Relaxed point defects in SrTiO3 (I4/mcm)

Each is one defect in a periodic cell, named by the atoms that it adds and removes. Nearby atoms may have rearranged, and its site needn't be the most stable one. Unless it was free, the lattice is the bulk crystal's, which may come from another functional.

One O vacancy (O47Sr16Ti16), relaxed in r2SCAN:
79
Lattice="-11.0362 0 0 0 -11.0362 0 5.5181 5.5181 7.8269" pbc="T T T"
Ti -8.27 -8.269 0.016
Ti -2.767 -8.27 0.016
Ti -8.269 -2.766 0.016
Ti -2.766 -2.767 0.016
Ti -5.518 -5.518 0.053
O -9.676 -9.706 0.172
O -1.33 -9.676 0.172
O -9.706 -1.36 0.172
O -1.36 -1.33 0.172
Sr -5.518 -8.296 1.957
O -8.216 -8.216 1.957
O -2.82 -8.216 1.957
Sr 0 -8.175 1.957
Sr -8.296 -5.518 1.957
O -5.518 -5.518 1.957
Sr -2.74 -5.518 1.957
O 0 -5.518 1.957
Sr 0 -2.861 1.957
O -8.216 -2.82 1.957
O -2.82 -2.82 1.957
Sr -5.518 -2.74 1.957
Sr -8.175 0 1.957
O -5.518 0 1.957
Sr -2.861 0 1.957
O -1.33 -1.36 3.742
O 1.36 -1.33 3.742
O -1.36 1.33 3.742
O 1.33 1.36 3.742
Ti -8.269 -8.27 3.898
Ti -2.766 -8.269 3.898
O -6.872 -6.91 3.94
O -4.126 -6.872 3.94
O -1.362 -6.917 3.921
O 1.396 -6.885 3.919
Ti -5.518 -5.518 3.861
Ti 0 -5.518 3.918
O -6.91 -4.164 3.94
O -1.396 -4.151 3.919
O -4.164 -4.126 3.94
O 1.362 -4.119 3.921
Ti -8.27 -2.767 3.898
Ti -2.767 -2.766 3.898
O -6.885 -1.396 3.919
O -4.119 -1.362 3.921
Ti -5.518 0 3.918
O -6.917 1.362 3.921
O -4.151 1.396 3.919
Ti 0 0 4.076
Sr -2.706 -5.518 5.842
Sr 2.706 -5.519 5.842
Sr -5.519 -2.706 5.842
O 0 0 5.85
Sr -5.518 2.706 5.842
O -5.518 -5.518 5.891
O 0 -5.518 5.87
O -2.758 -2.761 5.87
Sr 0 -2.812 5.899
O 2.761 -2.758 5.87
O -5.518 0 5.87
Sr -2.812 0 5.899
Sr 2.812 0 5.899
O -2.761 2.758 5.87
Sr 0 2.812 5.899
O 2.758 2.761 5.87
Ti -5.518 -5.518 7.664
Ti 0 -5.518 7.823
O 1.399 -4.156 7.819
O -1.367 -4.123 7.822
O -4.156 -1.399 7.819
O -1.392 -1.354 7.8
O 1.354 -1.392 7.8
O 4.123 -1.367 7.822
Ti -5.518 0 7.823
O -4.123 1.367 7.822
O -1.354 1.392 7.8
O 1.392 1.354 7.8
O 4.156 1.399 7.819
O 1.367 4.123 7.822
O -1.399 4.156 7.819
